Relaxed surfaces of Ta2C (P-3m1)

Miller indices refer to the conventional cell with roughly a = 3.1 Å, c = 4.9 Å. A slab's termination, or an adsorbate's site, needn't be the most stable one. Unless it was free, the lattice is the bulk crystal's, which may come from another functional.

A (0001) slab with N added as an adsorbate (C6NTa12), relaxed in RPBE with the first 9 atoms held:
19
Lattice="0 5.432 0 -4.7042 2.716 0 0 0 22.4009" pbc="T T F"
Ta -1.568 0.905 6.233
Ta -3.136 3.621 6.233
Ta 0 3.621 6.233
C 0 0 7.445
C -1.568 2.716 7.445
C -3.136 5.432 7.445
Ta -3.136 1.811 8.695
Ta 0 1.811 8.695
Ta -1.568 4.527 8.695
Ta -1.568 0.905 11.167
Ta -3.136 3.621 11.208
Ta 0 3.621 11.208
C -0.014 0.008 12.447
C -1.568 2.699 12.447
C -3.122 5.44 12.447
Ta -3.056 1.764 13.703
Ta -0.08 1.764 13.703
Ta -1.568 4.619 13.703
N -1.568 0.905 14.813

A (01-11) slab with N added as an adsorbate (C8NTa16), relaxed in RPBE with the first 12 atoms held:
25
Lattice="1.5681 5.6756 0 -6.2723 0 0 0 0 22.4397" pbc="T T F"
Ta -3.134 4.154 6.337
Ta 0.002 4.154 6.337
C -4.703 5.655 6.265
C -1.567 5.655 6.265
Ta -4.703 1.464 6.624
Ta -1.567 1.464 6.624
Ta -4.703 5.431 8.605
Ta -1.567 5.431 8.605
C -4.704 1.297 8.781
C -1.568 1.297 8.781
Ta -3.136 2.84 8.976
Ta 0 2.84 8.976
Ta -4.713 1.062 10.975
Ta -1.562 1.069 10.969
C -3.137 2.612 11.148
C -0.005 2.618 11.161
Ta -4.712 4.164 11.328
Ta -1.568 4.162 11.337
Ta -3.129 2.419 13.253
Ta -0.018 2.387 13.356
C -4.702 3.842 13.542
C -1.572 3.878 13.692
Ta -3.168 5.427 13.699
Ta 0.042 5.412 13.685
N -0.006 0.777 14.575

A (0001) slab with CO added as an adsorbate (C9OTa16), relaxed in RPBE with the first 12 atoms held:
26
Lattice="6.2723 0 0 -3.1362 5.432 0 0 0 22.4009" pbc="T T F"
Ta 1.568 0.905 6.233
Ta 4.704 0.905 6.233
Ta 0 3.621 6.233
Ta 3.136 3.621 6.233
C 0 0 7.445
C 3.136 0 7.445
C -1.568 2.716 7.445
C 1.568 2.716 7.445
Ta 0 1.811 8.695
Ta 3.136 1.811 8.695
Ta -1.568 4.527 8.695
Ta 1.568 4.527 8.695
Ta 1.565 0.914 11.207
Ta 4.69 0.897 11.187
Ta 0.006 3.614 11.207
Ta 3.13 3.618 11.181
C 1.569 2.716 12.44
C 4.69 2.706 12.424
C 3.12 5.425 12.424
C -0.005 5.429 12.472
Ta -1.586 4.516 13.607
Ta -0.083 1.762 13.721
Ta 3.139 1.819 13.705
Ta 1.577 4.525 13.705
C 4.865 0.998 15.051
O 3.781 0.372 15.463

A (0001) slab with CO added as an adsorbate (C9OTa16), relaxed in RPBE with the first 12 atoms held:
26
Lattice="6.2723 0 0 -3.1362 5.432 0 0 0 22.4009" pbc="T T F"
Ta 1.568 0.905 6.233
Ta 4.704 0.905 6.233
Ta 0 3.621 6.233
Ta 3.136 3.621 6.233
C 0 0 7.445
C 3.136 0 7.445
C -1.568 2.716 7.445
C 1.568 2.716 7.445
Ta 0 1.811 8.695
Ta 3.136 1.811 8.695
Ta -1.568 4.527 8.695
Ta 1.568 4.527 8.695
Ta 1.566 0.907 11.216
Ta 4.706 0.907 11.216
Ta 0 3.619 11.216
Ta 3.136 3.621 11.203
C 3.136 0 12.462
C 1.574 2.72 12.458
C 4.698 2.72 12.458
C 3.136 5.425 12.458
Ta 0 1.811 13.723
Ta 3.136 1.816 13.669
Ta -1.573 4.524 13.669
Ta 1.573 4.524 13.669
C 0 1.811 15.842
O 0 1.811 17.008

A (01-11) slab with CO added as an adsorbate (C13OTa24), relaxed in RPBE with the first 18 atoms held:
38
Lattice="-4.7042 5.6756 0 -4.7042 -5.6756 0 0 0 22.4397" pbc="T T F"
Ta -7.838 -1.522 6.337
Ta -4.702 -1.522 6.337
Ta -1.566 -1.522 6.337
C -6.271 -0.021 6.265
C -3.135 -0.021 6.265
C -4.703 5.655 6.265
Ta -7.84 1.463 6.624
Ta -4.703 1.463 6.624
Ta -1.567 1.463 6.624
Ta -6.271 -0.244 8.605
Ta -3.135 -0.244 8.605
Ta -4.703 5.431 8.605
C -7.84 1.297 8.781
C -4.704 1.297 8.781
C -1.568 1.297 8.781
Ta -4.705 -2.835 8.976
Ta -6.273 2.84 8.976
Ta -3.136 2.84 8.976
Ta -7.846 1.071 10.95
Ta -4.702 1.068 10.998
Ta -1.576 1.075 10.974
C -4.705 -3.058 11.157
C -6.277 2.613 11.157
C -3.139 2.619 11.174
Ta -6.266 -1.507 11.327
Ta -3.139 -1.512 11.324
Ta -4.704 4.154 11.328
Ta -4.716 -3.25 13.29
Ta -6.286 2.435 13.284
Ta -3.141 2.454 13.361
C -3.157 -1.824 13.59
C -6.285 -1.733 13.641
Ta -7.864 -0.216 13.569
C -4.719 3.967 13.617
Ta -4.687 -0.251 13.705
Ta -1.631 -0.241 13.712
C -2.949 0.795 14.839
O -4.084 1.409 15.179

A (01-11) slab with CO added as an adsorbate (C13OTa24), relaxed in RPBE with the first 18 atoms held:
38
Lattice="-4.7042 5.6756 0 -4.7042 -5.6756 0 0 0 22.4397" pbc="T T F"
Ta -7.838 -1.522 6.337
Ta -4.702 -1.522 6.337
Ta -1.566 -1.522 6.337
C -6.271 -0.021 6.265
C -3.135 -0.021 6.265
C -4.703 5.655 6.265
Ta -7.84 1.463 6.624
Ta -4.703 1.463 6.624
Ta -1.567 1.463 6.624
Ta -6.271 -0.244 8.605
Ta -3.135 -0.244 8.605
Ta -4.703 5.431 8.605
C -7.84 1.297 8.781
C -4.704 1.297 8.781
C -1.568 1.297 8.781
Ta -4.705 -2.835 8.976
Ta -6.273 2.84 8.976
Ta -3.136 2.84 8.976
Ta -7.836 1.067 10.971
Ta -4.712 1.073 10.968
Ta -1.564 1.074 10.963
C -4.706 -3.072 11.163
C -6.278 2.608 11.18
C -3.143 2.607 11.162
Ta -6.272 -1.538 11.328
Ta -3.147 -1.533 11.326
Ta -4.711 4.15 11.321
Ta -3.144 2.427 13.31
Ta -4.687 -3.213 13.382
Ta -6.318 2.486 13.358
C -3.148 -1.599 13.606
Ta -7.852 -0.309 13.612
Ta -4.728 -0.223 13.593
Ta -1.593 -0.212 13.595
C -6.271 -1.758 13.667
C -4.73 3.93 13.654
C -3.439 -4.093 14.735
O -6.957 1.105 15.126
